Relaxed structures: amorphous SiO2/HfO2 with an oxide layer of 75% Cs and 25% Ca

Each slab has the added oxide between SiO2 below and HfO2 above. Learned potentials melted, quenched and relaxed it. DFT then relaxed only its middle, for up to 12 steps.

A slab (Ca2Cs6Hf24O101Si24), relaxed in r2SCAN:
157
Lattice="10.5 0 0 0 10.5 0 0 0 30" pbc="T T F"
O 10.174 3.996 5.202
O 0.719 6.55 5.27
O 10.313 9.225 5.363
O 7.575 3.194 5.504
O 9.475 1.37 5.593
O 2.319 4.42 5.581
O 6.128 1.006 5.68
Si 0.816 5 5.834
Si 9.132 2.937 5.911
O 4.923 3.544 5.855
Si 0.765 8.012 5.974
O 2.261 8.677 6.034
O 4.152 6.164 6.123
Si 10.264 0.127 6.247
Si 6.217 2.586 6.181
O 5.412 8.695 6.257
O 3.888 0.28 6.433
Si 3.755 4.588 6.353
O 1.303 0.606 6.463
Si 5.433 10.312 6.574
Si 2.505 10.096 6.836
Si 4.936 7.294 6.999
O 0.504 5.069 7.432
O 6.242 6.45 7.446
O 9.269 3.171 7.515
O 0.287 7.834 7.518
O 9.679 10.195 7.71
O 6.409 2.52 7.806
O 3.454 4.271 7.917
O 8.171 8.088 7.868
O 6.099 10.469 8.057
Si 9.75 4.507 8.3
O 4.032 7.667 8.303
Si 9.619 8.668 8.268
O 8.523 5.543 8.426
Si 7.463 6.754 8.439
O 2.544 9.824 8.428
Si 6.594 1.3 8.868
O 3.612 1.729 8.926
Si 3.064 3.263 9.078
Si 3.273 8.696 9.36
O 8.098 1.187 9.502
O 1.563 3.082 9.565
O 10.119 4.385 9.879
O 6.812 6.906 9.89
O 9.726 8.515 9.879
Si 4.197 0.98 10.249
O 5.747 1.407 10.241
O 3.912 3.951 10.3
O 4.094 9.861 10.304
O 2.464 7.848 10.413
O 10.349 1.816 10.897
Si 0.469 3.353 10.884
Si 8.821 1.262 10.967
Si 7.067 6.546 11.425
Si 9.356 8.691 11.467
O 3.562 1.699 11.622
O 7.708 5.078 11.63
Si 3.419 3.355 11.703
Ca 1.529 6.441 11.731
O 8.897 10.268 11.652
O 8 2.344 11.896
O 1.839 3.753 11.923
O 8.048 7.756 11.94
O 5.621 6.545 12.16
O 10.008 3.976 12.286
Si 8.399 3.837 12.445
O 0.071 8.165 12.37
O 4.354 4.077 12.797
Cs 2.709 9.472 12.911
Si 4.671 5.673 13.171
O 3.263 6.398 13.348
O 7.853 4.01 13.98
O 5.647 5.479 14.484
Cs 8.98 6.947 14.753
Si 6.6 4.212 15.068
O 5.691 2.97 15.347
Cs 2.807 3.512 15.291
O 7.327 4.907 16.384
Cs 5.478 7.491 16.488
Cs 0.051 10.439 16.522
Cs 6.284 0.711 16.655
O 10.197 5.43 17.044
O 8.171 8.776 17.267
O 8.496 2.493 17.404
O 2.85 5.335 17.431
O 2.186 8.191 17.465
Hf 8.625 4.423 17.847
Hf 1.247 6.485 17.798
O 4.804 3.48 19
O 10.262 7.342 19.024
O 1.754 10.456 18.983
O 10.139 3.359 19.106
O 4.581 7.123 19.117
Hf 8.506 8.435 19.096
O 4.425 10.297 19.093
O 9.45 0.007 19.188
Hf 3.672 5.165 19.226
Hf 8.643 1.875 19.344
Hf 2.982 8.816 19.293
Ca 3.103 1.798 19.445
O 7.424 6.697 19.382
O 7.603 3.834 19.608
O 2.106 6.582 19.681
O 2.281 3.962 19.92
O 6.801 1.411 20
O 6.899 9.022 20.296
Hf 5.943 3.325 20.587
Hf 5.917 7.17 20.584
Hf 0.499 10.487 20.609
Hf 5.553 10.451 20.727
Hf 0.598 3.429 20.831
Hf 0.529 7.138 20.897
O 1.707 8.831 20.877
O 1.534 1.637 20.987
O 5.049 5.241 20.999
O 4.598 1.774 21.181
O 9.571 1.813 21.161
O 10.244 5.286 21.223
O 4.451 8.708 21.159
O 9.667 8.688 21.152
O 2.708 3.508 22.773
O 7.959 3.51 22.777
O 2.699 6.994 22.775
O 7.949 6.994 22.777
O 2.706 10.498 22.774
O 7.958 10.498 22.775
O 5.229 -0.001 22.971
O 5.233 3.503 22.97
O 10.482 3.5 22.967
O 5.225 7.002 22.976
O 10.476 6.997 22.972
O 10.483 10.495 22.964
Hf 9.369 1.747 23.257
Hf 4.118 1.753 23.259
Hf 9.359 5.247 23.263
Hf 4.112 5.251 23.262
Hf 4.112 8.75 23.263
Hf 9.364 8.746 23.26
Hf 6.699 -0.001 24.357
Hf 1.45 3.499 24.355
Hf 6.701 3.502 24.36
Hf 1.445 6.995 24.359
Hf 6.696 7 24.363
Hf 1.449 10.495 24.355
O 2.74 1.751 24.724
O 7.992 1.752 24.724
O 2.736 5.248 24.733
O 7.986 5.251 24.738
O 2.737 8.748 24.73
O 7.989 8.748 24.728
O 0.301 1.745 24.782
O 5.552 1.751 24.785
O 0.295 5.246 24.789
O 5.545 5.251 24.791
O 0.297 8.748 24.787
O 5.547 8.754 24.793

A slab (Ca2Cs6Hf24O101Si24), relaxed in r2SCAN:
157
Lattice="10.5 0 0 0 10.5 0 0 0 30" pbc="T T F"
O 3.506 0.895 5.131
O 6.03 0.002 5.258
O 0.724 1.404 5.282
O 8.492 1.073 5.359
O 3.828 8.836 5.57
Si 4.524 10.298 5.794
Si 2.151 1.126 6.014
Si 9.848 1.529 6.139
O 1.508 7.546 6.132
Si 7.138 0.727 6.204
O 4.62 3.964 6.243
O 7.426 4.479 6.188
O 1.972 4.996 6.34
O 9.909 5.659 6.422
O 9.697 3.078 6.545
Si 2.565 8.672 6.614
O 1.912 10.171 6.736
O 6.497 2.115 6.775
Si 6.124 3.7 6.846
Si 0.924 6.165 6.806
O 2.488 2.455 6.91
Si 3.104 3.962 6.911
Si 8.919 4.444 6.893
O 4.598 0.019 7.432
O 7.571 10.186 7.388
O 9.974 0.565 7.452
O 3.237 8.404 8.089
Si 8.942 10.105 8.27
O 6.092 4.233 8.39
O 3.309 4.565 8.376
O 0.801 6.593 8.375
O 8.658 4.427 8.512
O 9.435 8.549 8.504
O 7.52 6.623 8.699
Si 4.135 9.627 8.717
Si 7.3 5.058 9.107
O 5.45 9.078 9.432
Si 8.481 7.588 9.593
O 8.484 0.238 9.671
Si 0.707 7.566 9.722
O 3.215 10.498 9.664
Si 3.762 3.883 9.926
O 2.866 2.535 10.133
O 0.644 9.191 10.148
O 9.787 6.965 10.366
O 2.081 7.173 10.441
O 5.209 3.399 10.498
O 7.293 4.871 10.685
O 4.825 6.914 10.748
O 7.412 8.111 10.706
Si 5.768 8.269 10.8
Si 3.138 1.084 10.851
O 7.82 2.384 11.013
O 3.175 4.95 11.013
Si 8.217 0.795 11.178
Cs 0.049 3.834 11.18
Si 3.32 6.544 11.243
Si 6.608 3.523 11.414
Si 0.613 10.055 11.545
O 1.712 0.749 11.574
O 9.695 0.346 11.832
O 4.425 0.983 11.783
O 7.007 0.194 12.004
O 5.197 8.999 12.091
Si 5.493 0.026 12.69
O 1.069 8.973 12.692
O 2.964 7.011 12.767
O 6.441 3.747 12.933
Si 1.941 7.956 13.589
O 5.325 0.196 14.203
Ca 7.22 5.062 14.68
O 1.732 7.791 15.078
O 7.216 7.078 15.603
Cs 4.256 2.459 15.661
O 8.27 3.791 16.118
O 5.731 5.124 16.388
Cs 10.314 1.653 16.669
Si 6.326 6.639 16.871
Cs 6.951 10.095 16.907
Cs 2.428 5.094 17.274
Cs 2.918 9.684 17.257
O 5.292 7.691 17.493
O 2.22 2.108 17.646
Hf 7.098 4.026 17.631
O 6.01 2.425 17.787
O 7.162 6.098 18.219
O 0.306 0.829 19.441
O 0.82 6.036 19.441
O 4.08 0.836 19.451
O 7.826 3.596 19.47
O 3.871 6.136 19.54
Ca 9.363 7.397 19.548
O 7.322 8.626 19.478
O 0.807 8.672 19.489
O 7.581 0.961 19.566
Hf 2.223 2.09 19.627
O 0.422 3.333 19.588
O 4.006 3.387 19.57
O 3.903 8.649 19.649
Hf 5.612 7.474 19.688
Hf 5.657 2.011 19.835
Hf 9.291 2.009 20.107
Hf 2.256 7.308 20.133
O 5.975 5.856 20.887
Hf 0.537 4.751 21.043
O 9.194 5.794 21.036
O 2.224 0.614 21.136
Hf 3.996 4.709 21.067
Hf 0.492 9.94 21.054
Hf 7.527 9.902 21.083
Hf 3.99 10.039 21.126
Hf 7.586 4.71 21.201
O 5.773 0.579 21.318
O 9.261 0.617 21.492
O 5.8 3.333 21.487
O 2.274 3.378 21.455
O 2.271 5.883 21.546
O 5.721 8.545 21.517
O 9.268 8.638 21.487
O 9.262 3.327 21.634
O 2.244 8.639 21.652
O 0.521 4.49 23.222
O 4.006 4.49 23.222
O 7.511 4.489 23.218
O 0.519 9.741 23.226
O 4.015 9.739 23.23
O 7.518 9.74 23.231
O 0.52 1.963 23.424
O 4.018 1.963 23.422
O 7.522 1.964 23.42
O 0.514 7.215 23.417
O 4.013 7.214 23.423
O 7.515 7.214 23.414
Hf 2.268 3.081 23.71
Hf 5.768 3.08 23.704
Hf 9.271 3.078 23.707
Hf 2.264 8.331 23.71
Hf 5.765 8.331 23.714
Hf 9.266 8.331 23.71
Hf 0.52 0.492 24.814
Hf 4.019 0.494 24.813
Hf 7.521 0.497 24.813
Hf 0.514 5.745 24.807
Hf 4.011 5.742 24.807
Hf 7.513 5.744 24.803
O 2.271 1.643 25.241
O 5.772 1.643 25.233
O 9.269 1.644 25.24
O 2.265 4.451 25.184
O 5.761 4.45 25.173
O 9.264 4.453 25.174
O 2.26 6.894 25.237
O 5.766 6.891 25.235
O 9.261 6.893 25.234
O 2.267 9.7 25.185
O 5.768 9.701 25.187
O 9.273 9.701 25.183

A slab (Ca2Cs6Hf24O101Si24), relaxed in r2SCAN:
157
Lattice="10.5 0 0 0 10.5 0 0 0 30" pbc="T T F"
O 4.682 3.587 5.247
O 3.889 1.062 5.332
O 5.248 6.187 5.325
O 7.399 4.626 5.359
O 4.439 8.883 5.422
O 2.062 2.992 5.684
Si 5.783 4.693 5.743
O 0.279 1.008 5.764
O 9.86 3.636 5.936
Si 3.622 2.554 5.971
O 8.658 9.953 6.02
O 9.553 6.292 6.093
Si 5.192 7.603 6.12
Si 4.602 10.347 6.129
O 6.201 0.14 6.296
Si 0.587 2.57 6.256
Si 8.778 4.847 6.26
O 6.732 8.081 6.397
O 0.325 8.695 6.531
Si 10.162 10.208 6.561
Si 7.301 9.563 6.799
Si 10.303 7.266 7.185
O 5.727 4.439 7.335
O 4.367 7.405 7.49
O 3.867 2.398 7.59
O 4.069 10.345 7.674
O 8.222 4.952 7.806
O 1.017 6.368 7.801
O 0.714 2.523 7.872
O 10.142 0.188 8.116
O 9.318 7.638 8.429
O 7.586 9.566 8.402
Si 6.739 4.906 8.493
Si 4.22 1.172 8.616
Si 10.347 1.604 8.883
Si 4.479 6.776 8.963
O 8.841 2.22 9.108
O 5.938 6.129 9.166
O 5.683 1.304 9.3
O 3.093 5.977 9.319
Si 1.456 6.153 9.363
O 6.844 3.86 9.694
O 3.175 1.068 9.828
Si 9.728 7.939 9.98
O 4.513 7.996 10.026
Si 7.864 9.241 9.979
O 0.842 4.883 10.124
O 0.766 7.455 10.159
O 0.523 1.574 10.336
Si 8.096 3.027 10.297
O 9.481 9.54 10.287
O 8.139 7.664 10.514
Si 6.164 0.981 10.823
O 6.79 9.993 10.896
O 9.039 4.019 11.097
O 7.304 2.008 11.31
Si 3.337 0.612 11.383
Si 10.492 4.65 11.56
Si 4.06 8.167 11.562
O 3.184 9.536 11.571
O 4.87 1.059 11.804
Cs 3.857 4.113 11.807
Si 0.665 1.764 11.985
O 3.186 6.964 12.23
O 2.274 1.377 12.278
O 0.762 3.393 12.267
O 10.325 5.92 12.448
O 5.23 8.104 12.681
O 10.171 0.949 12.854
Cs 0.836 8.686 13.471
Cs 7.677 6.695 13.688
Si 4.208 7.094 13.678
O 4.838 5.687 14.012
Cs 7.759 0.531 14.443
O 3.425 8.006 14.687
Cs 0.606 4.961 15.531
O 6.643 8.696 15.746
Cs 5.091 3.775 16.366
O 9.023 7.468 16.486
Ca 3.436 8.785 16.744
O 1.608 7.321 16.929
Si 7.729 8.483 16.879
O 1.601 10.196 16.953
O 8.743 9.834 17.081
Hf 0.167 8.787 17.234
O 7.048 7.786 18.274
O 0.043 2.056 18.517
O 7.021 2.256 18.548
O 3.595 2.193 18.566
O 0.356 4.911 18.551
O 6.807 5.011 18.614
O 3.71 7.526 18.633
O 3.645 5.029 18.661
Ca 8.801 6.205 18.742
O 3.768 10.191 18.659
O 0.073 7.531 18.8
Hf 1.821 0.923 18.856
Hf 1.853 6.373 18.895
O 0.023 10.07 18.889
O 6.954 10.331 18.867
Hf 8.77 0.963 18.982
Hf 5.306 6.278 19.141
Hf 5.323 1.087 19.182
Hf 0.081 3.639 20.106
Hf 3.492 3.64 20.199
Hf 7.121 3.687 20.18
O 1.797 2.493 20.306
O 8.812 2.467 20.338
Hf 3.612 8.912 20.255
Hf 7.109 8.904 20.276
O 1.887 7.757 20.427
Hf 10.491 8.76 20.405
O 5.31 2.579 20.5
O 5.42 7.767 20.488
O 8.723 7.777 20.483
O 8.82 4.922 20.633
O 1.937 10.319 20.607
O 1.863 5.041 20.654
O 5.291 5.081 20.725
O 8.808 10.318 20.703
O 5.261 10.32 20.766
O 0.074 3.901 22.37
O 3.573 3.901 22.369
O 7.068 3.903 22.372
O 0.084 9.151 22.366
O 3.585 9.151 22.37
O 7.079 9.153 22.367
O 0.077 1.18 22.56
O 3.578 1.179 22.567
O 7.077 1.183 22.563
O 0.078 6.43 22.564
O 3.58 6.43 22.566
O 7.079 6.431 22.565
Hf 1.827 0.066 22.85
Hf 8.827 0.068 22.845
Hf 5.328 0.066 22.853
Hf 1.828 5.317 22.851
Hf 5.327 5.316 22.854
Hf 8.827 5.317 22.852
Hf 0.074 2.652 23.953
Hf 3.574 2.654 23.955
Hf 7.074 2.653 23.956
Hf 0.081 7.904 23.952
Hf 3.582 7.904 23.956
Hf 7.081 7.904 23.953
O 5.317 3.948 24.33
O 8.82 3.948 24.326
O 1.823 3.951 24.327
O 1.832 9.202 24.327
O 5.333 9.2 24.329
O 8.83 9.2 24.319
O 1.822 1.509 24.375
O 5.326 1.506 24.381
O 8.826 1.505 24.377
O 1.829 6.76 24.375
O 5.332 6.756 24.381
O 8.831 6.758 24.38

A slab (Ca2Cs6Hf24O101Si24), relaxed in r2SCAN:
157
Lattice="10.5 0 0 0 10.5 0 0 0 30" pbc="T T F"
O 6.951 3.549 5.204
O 6.337 0.711 5.274
O 8.089 6.135 5.53
O 4.456 2.57 5.575
O 9.718 8.455 5.587
Si 6.037 2.273 5.715
O 1.895 8.942 5.738
O 7.079 8.586 5.756
O 0.237 0.528 5.881
Si 8.378 7.651 6.122
O 2.039 2.406 6.211
Si 7.242 4.876 6.176
Si 0.393 9.435 6.18
O 4.548 9.423 6.245
Si 6.135 9.835 6.195
O 3.613 6.975 6.266
O 5.799 5.492 6.57
Si 3.227 8.515 6.593
O 9.952 2.892 6.702
Si 0.662 1.818 6.787
Si 3.451 2.865 6.83
O 3.433 4.455 7.112
Si 4.321 5.8 7.136
O 6.229 2.314 7.313
O 8.01 4.345 7.521
O 8.595 7.397 7.709
O 6.647 10.227 7.693
O 0.296 9.447 7.793
Si 8.977 3.139 7.985
O 3.767 2.085 8.248
O 2.76 8.645 8.167
Si 6.831 1.205 8.314
O 0.946 1.65 8.398
O 8.358 1.677 8.416
O 4.397 6.359 8.632
Si 1.286 8.733 8.854
O 0.512 7.299 9.031
Si 9.369 7.662 9.146
O 9.864 3.534 9.259
O 5.923 1.207 9.633
Si 0.412 2.393 9.714
Si 4.332 1.625 9.778
O 9.209 9.191 9.863
O 1.226 9.681 10.128
Si 3.936 6.476 10.183
O 8.833 6.689 10.301
O 2.543 5.666 10.394
O 3.614 0.359 10.527
O 10.172 1.248 10.617
O 1.571 3.094 10.57
O 3.815 8.023 10.634
O 4.524 3.001 10.693
O 7.143 3.951 10.666
Si 10.277 10.119 10.711
O 5.026 5.621 11.048
Si 5.593 4.112 11.229
Si 1.719 4.612 11.31
O 0.146 5.049 11.295
Si 3.635 9.417 11.572
Si 9.63 6.235 11.66
Si 7.761 4.081 12.242
O 0.007 7.407 12.34
O 10.247 9.921 12.314
Cs 7.125 0.453 12.411
O 2.216 9.072 12.368
O 8.429 5.564 12.547
O 4.794 9.602 12.599
O 8.717 2.951 12.764
O 6.159 4.029 12.794
O 2.152 4.282 12.78
Ca 0.437 2.611 12.936
Si 0.742 8.751 13.035
Cs 4.108 6.189 14.15
O 0.697 8.779 14.588
O 0.473 2.482 15.015
Cs 4.55 10.26 15.711
O 3.701 2.719 15.905
Cs 9.141 0.257 16.04
Cs 9.015 4.746 15.99
Hf 1.785 2.765 16.381
O 5.22 7.704 16.582
O 5.748 5.101 16.809
O 6.467 1.901 16.851
Hf 5.15 3.203 17.212
O 1.492 4.528 17.176
Si 5.181 6.468 17.542
O 1.28 1.385 17.674
Cs 1.786 8.476 17.697
O 3.751 6.159 18.296
O 3.576 3.035 18.736
O 8.879 9.8 18.898
O 8.737 3.424 18.967
Hf 2.243 4.913 19.002
O 6.081 6.673 18.968
O 3.354 10.461 19.005
Ca 7.324 1.415 19.063
O 6.076 3.509 19.086
O 8.58 6.699 19.101
O 6.089 9.945 19.105
Hf 2.253 1.533 19.458
Hf 7.385 8.457 19.497
Hf 7.578 4.943 19.608
O 0.967 6.248 19.586
O 1.183 3.436 19.919
Hf 4.647 10.148 20.516
Hf 9.866 3.005 20.61
O 3.644 8.326 20.595
Hf 4.796 3.142 20.661
O 3.575 4.943 20.705
Hf 4.655 6.717 20.651
Hf 9.964 6.889 20.667
Hf 9.856 10.121 20.683
O 8.804 1.35 20.81
O 0.823 1.135 20.892
O 6.053 1.49 21.021
O 3.564 1.557 21.008
O 9.089 4.934 21.001
O 0.691 8.521 21.032
O 6.237 4.971 21.131
O 6.131 8.277 21.099
O 8.65 8.477 21.058
O 4.986 3.17 22.74
O 10.237 3.17 22.733
O 4.986 6.67 22.74
O 10.237 6.67 22.734
O 4.987 10.169 22.739
O 10.238 10.169 22.735
O 2.264 3.165 22.935
O 7.512 3.165 22.935
O 2.264 6.665 22.933
O 7.513 6.666 22.934
O 2.265 10.165 22.931
O 7.515 10.164 22.936
Hf 1.152 1.415 23.219
Hf 6.402 1.414 23.224
Hf 1.152 4.915 23.218
Hf 6.401 4.915 23.224
Hf 1.152 8.415 23.218
Hf 6.401 8.415 23.224
Hf 3.737 3.163 24.325
Hf 8.989 3.164 24.319
Hf 3.736 6.664 24.324
Hf 8.988 6.665 24.32
Hf 3.737 10.163 24.323
Hf 8.989 10.163 24.322
O 2.592 1.414 24.746
O 5.033 1.417 24.696
O 7.844 1.414 24.747
O 10.284 1.419 24.692
O 2.592 4.916 24.746
O 5.033 4.917 24.698
O 7.844 4.915 24.746
O 10.284 4.916 24.69
O 2.591 8.415 24.745
O 5.032 8.418 24.698
O 7.843 8.414 24.748
O 10.285 8.418 24.692

A slab (Ca2Cs6Hf24O101Si24), relaxed in r2SCAN:
157
Lattice="10.5 0 0 0 10.5 0 0 0 30" pbc="T T F"
O 7.549 8.555 5.163
O 9.002 6.321 5.345
O 10.416 8.448 5.3
O 5.518 10.246 5.508
O 6.22 2.295 5.695
Si 8.935 7.883 5.705
O 3.552 1.296 5.805
O 8.865 1.651 5.888
O 2.268 9.375 5.917
O 0.997 1.225 6.033
O 2.024 6.709 5.957
O 0.493 4.634 6.103
Si 5.123 1.172 6.185
O 8.237 4.099 6.155
Si 1.264 8.144 6.204
Si 6.49 9.203 6.242
Si 2.34 0.419 6.439
Si 7.66 2.62 6.407
Si 9.44 5.14 6.373
Si 1.809 5.321 6.824
Si 10.136 1.412 6.858
O 3.163 4.462 7.126
O 5.609 8.139 7.098
O 8.773 8.165 7.313
O 7.305 10.165 7.291
O 9.89 0.076 7.737
O 5.156 1.197 7.823
O 0.75 8.021 7.753
O 10.246 2.674 7.887
O 9.471 5.821 7.851
O 2.434 0.303 8.049
O 7.465 2.416 8.011
Si 8.641 9.618 8.015
O 1.423 5.681 8.377
O 5.323 3.706 8.523
Si 4.047 4.688 8.518
O 4.529 6.225 8.529
Si 0.167 6.698 8.549
Si 5.025 7.752 8.574
Si 6.013 2.256 8.72
O 3.753 8.69 8.99
Si 2.817 9.983 9.379
Si 10.178 2.892 9.516
O 6.279 7.756 9.633
O 8.414 9.405 9.581
O 3.339 4.295 9.908
O 1.222 2.685 9.975
O 9.728 4.369 10.094
O 10.465 6.82 10.124
O 9.174 1.856 10.221
O 1.475 9.613 10.23
O 3.623 0.532 10.317
O 6.121 1.853 10.266
Si 7.29 8.694 10.507
Si 2.217 3.615 10.845
Si 10.456 5.459 11.084
O 6.285 9.794 11.109
O 1.398 4.853 11.503
Si 6.258 0.836 11.554
O 8.12 7.921 11.639
Si 3.402 1.047 11.842
Cs 6.953 4.479 11.804
Si 0.93 9.88 11.759
Si 9.198 1.677 11.884
O 2.927 2.607 11.904
O 10.209 0.39 12.028
O 7.642 1.206 12.27
O 0.343 8.466 12.292
O 9.692 6.059 12.379
O 2.271 0.056 12.508
O 4.913 1.013 12.471
Si 9.433 7.683 12.635
O 9.58 2.968 12.664
O 8.993 7.991 14.112
Cs 7.285 5.65 15.338
Cs 0.885 1.693 15.373
O 5.256 3.015 15.749
Cs 4.708 0.171 15.931
Hf 9.22 8.911 15.971
O 3.32 5.464 16.389
O 0.455 9.448 16.536
O 7.91 10.122 16.678
O 5.802 8.133 16.846
Cs 0.477 5.379 16.947
Hf 4.282 3.836 17.12
O 2.978 8.506 17.09
O 8.678 7.597 17.206
Hf 4.229 6.976 17.338
O 5.771 5.407 17.419
O 2.602 2.624 17.45
Cs 7.692 2.348 17.617
Hf 7.118 8.772 18.175
Hf 1.525 8.952 18.319
O 10.377 3.234 18.846
O 5.244 3.467 18.942
O 0.828 7.268 18.912
O 0.799 0.348 18.954
O 5.866 10.324 19.093
Hf 1.652 2.375 19.212
O 4.231 6.529 19.209
Hf 6.184 5.504 19.433
O 7.143 7.241 19.432
O 8.458 9.605 19.732
O 7.995 4.628 19.84
O 2.858 8.993 19.91
O 2.581 4.008 20.022
O 3.23 1.458 20.19
Ca 9.374 7.067 20.399
Hf 10.089 0.111 20.555
O 8.442 1.593 20.582
Hf 9.477 3.584 20.627
Ca 2.395 6.537 20.595
Hf 4.14 10.222 20.597
Hf 4.292 3.259 20.68
Hf 7.023 0.172 20.761
O 0.452 1.898 21.128
O 0.104 5.189 21.134
O 5.58 1.58 21.186
O 5.344 4.981 21.169
O 0.222 8.854 21.164
O 5.702 9.085 21.248
O 4.17 3.49 22.799
O 9.422 3.493 22.79
O 4.172 6.987 22.799
O 9.423 6.986 22.789
O 4.175 10.487 22.797
O 9.426 10.485 22.789
O 1.45 3.482 22.991
O 6.697 3.486 22.994
O 1.45 6.982 22.993
O 6.699 6.985 22.995
O 1.453 10.482 22.988
O 6.7 10.485 22.99
Hf 0.34 1.731 23.273
Hf 5.587 1.734 23.283
Hf 0.337 5.232 23.276
Hf 5.585 5.236 23.285
Hf 0.34 8.731 23.274
Hf 5.588 8.735 23.283
Hf 2.921 3.481 24.384
Hf 8.175 3.485 24.377
Hf 2.922 6.981 24.384
Hf 8.176 6.983 24.378
Hf 2.922 10.481 24.381
Hf 8.176 10.483 24.375
O 9.47 1.737 24.743
O 9.47 8.733 24.745
O 1.776 1.73 24.805
O 4.218 1.735 24.755
O 7.031 1.734 24.804
O 1.775 5.229 24.806
O 4.216 5.236 24.758
O 7.028 5.235 24.808
O 9.469 5.237 24.75
O 1.776 8.733 24.805
O 4.218 8.734 24.754
O 7.03 8.736 24.805

A slab (Ca2Cs6Hf24O101Si24), relaxed in r2SCAN:
157
Lattice="10.5 0 0 0 10.5 0 0 0 30" pbc="T T F"
O 5.884 4.93 5.228
O 6.747 2.186 5.314
O 7.482 9.965 5.38
O 4.007 6.961 5.512
O 6.456 7.503 5.526
O 4.28 2.982 5.676
O 2.08 8.963 5.72
O 2.395 1.121 5.796
O 1.597 6.34 5.849
Si 5.82 3.424 5.883
O 1.711 3.65 5.88
Si 5.43 6.338 5.955
Si 7.099 0.85 6.18
Si 2.645 7.499 6.201
O 8.898 7.745 6.238
Si 7.484 8.54 6.192
Si 2.865 2.581 6.317
O 9.919 5.189 6.299
Si 1.023 4.974 6.491
Si 1.762 10.338 6.551
O 0.201 0.15 6.88
O 5.765 0.5 7.08
Si 9.241 6.435 7.128
O 8.332 1.097 7.2
O 6.34 3.605 7.424
O 5.428 6.012 7.57
O 7.07 8.876 7.74
O 7.943 5.783 7.82
O 2.886 7.628 7.806
O 3.097 2.569 7.916
Si 9.657 0.679 8.01
O 2.472 10.2 7.994
O 1.308 4.886 8.093
Si 6.574 5.019 8.207
O 10.321 6.966 8.25
Si 6.027 9.979 8.33
Si 3.154 8.936 8.728
O 10.076 2.051 8.805
O 4.735 9.194 8.858
Si 0.556 5.829 9.19
O 9.446 10.053 9.179
O 6.61 0.377 9.506
Si 3.169 2.718 9.485
O 6.637 4.789 9.792
O 9.876 4.962 9.912
O 3.764 1.33 10.111
O 1.718 3.145 10.062
O 4.104 3.874 10.141
Si 0.437 2.172 10.163
O 2.441 8.898 10.178
O 1.123 0.762 10.415
O 1.566 6.276 10.359
Si 9.161 9.44 10.701
O 8.428 8.082 10.87
Si 6.837 0.852 11.01
O 6.942 2.464 11.087
Si 6.856 4.069 11.215
Si 1.612 9.906 11.151
O 10.048 2.807 11.373
Si 9.752 4.424 11.425
O 8.215 0.149 11.476
O 0.127 9.381 11.571
Si 3.959 1.028 11.704
Si 4.072 3.998 11.773
O 5.487 0.445 11.887
O 8.214 4.595 11.941
Si 1.688 6.067 11.995
O 5.588 4.485 12.165
O 2.794 10.485 12.186
O 2.963 5.019 12.287
Cs 6.012 7.809 12.283
O 3.829 2.501 12.426
O 0.309 5.173 12.391
O 1.857 7.339 12.866
Cs 8.971 1.405 14.044
Cs 9.662 7.856 14.111
Cs 3.62 7.429 15.257
O 6.774 8.283 15.261
Cs 1.937 3.513 15.359
O 7.779 2.653 16.062
O 5.387 0.191 16.153
Cs 7.163 5.615 16.281
O 2.106 9.808 16.262
O 9.088 9.8 16.381
O 10.421 1.842 16.509
Ca 5.647 2.518 16.765
O 4.178 4.851 16.78
Hf 6.975 9.329 16.824
Hf 0.318 0.061 17.045
O 3.494 1.843 17.167
Hf 3.821 10.301 17.296
Hf 8.618 2.232 17.779
O 5.171 8.923 18.025
O 7.786 7.807 18.123
O 7.176 0.749 18.183
O 6.994 3.585 18.339
Hf 3.512 5.274 18.512
O 2.537 7.09 18.479
O 1.887 0.325 18.605
O 1.905 3.9 18.561
O 9.811 0.662 18.795
Hf 3.012 2.147 19.06
O 9.612 3.437 19.051
O 4.48 0.663 19.395
O 5.161 5.89 19.439
O 4.381 3.493 19.538
O 10.165 6.128 19.694
Hf 8.496 7.49 19.849
O 10.157 8.76 19.895
Hf 6.374 0.5 19.965
Hf 0.538 4.182 20.038
Hf 6.266 4.216 20.002
Hf 1.265 7.391 19.99
Ca 4.925 7.939 20.073
Hf 0.637 0.136 20.15
O 7.175 9.149 20.538
O 1.558 2.157 20.555
O 7.063 2.231 20.623
O 2.089 5.633 20.631
O 7.514 5.792 20.589
O 2.108 9.166 20.631
O 0.724 0.468 22.227
O 5.975 0.465 22.229
O 0.72 3.955 22.238
O 5.971 3.955 22.231
O 0.722 7.454 22.227
O 5.973 7.455 22.225
O 3.249 0.458 22.418
O 8.499 0.461 22.426
O 3.245 3.954 22.431
O 8.496 3.958 22.434
O 3.245 7.452 22.416
O 8.496 7.46 22.422
Hf 2.129 2.205 22.717
Hf 7.38 2.209 22.719
Hf 2.128 5.702 22.716
Hf 7.381 5.707 22.714
Hf 2.133 9.206 22.704
Hf 7.383 9.21 22.713
Hf 4.715 0.455 23.809
Hf 9.968 0.459 23.812
Hf 4.716 3.953 23.814
Hf 9.964 3.957 23.821
Hf 4.713 7.452 23.804
Hf 9.965 7.458 23.809
O 0.756 2.205 24.191
O 3.565 2.201 24.243
O 6.005 2.207 24.189
O 8.817 2.208 24.248
O 0.755 5.71 24.188
O 3.566 5.708 24.24
O 6.004 5.707 24.181
O 8.815 5.713 24.242
O 0.756 9.21 24.172
O 3.566 9.203 24.23
O 6.004 9.206 24.176
O 8.817 9.209 24.241
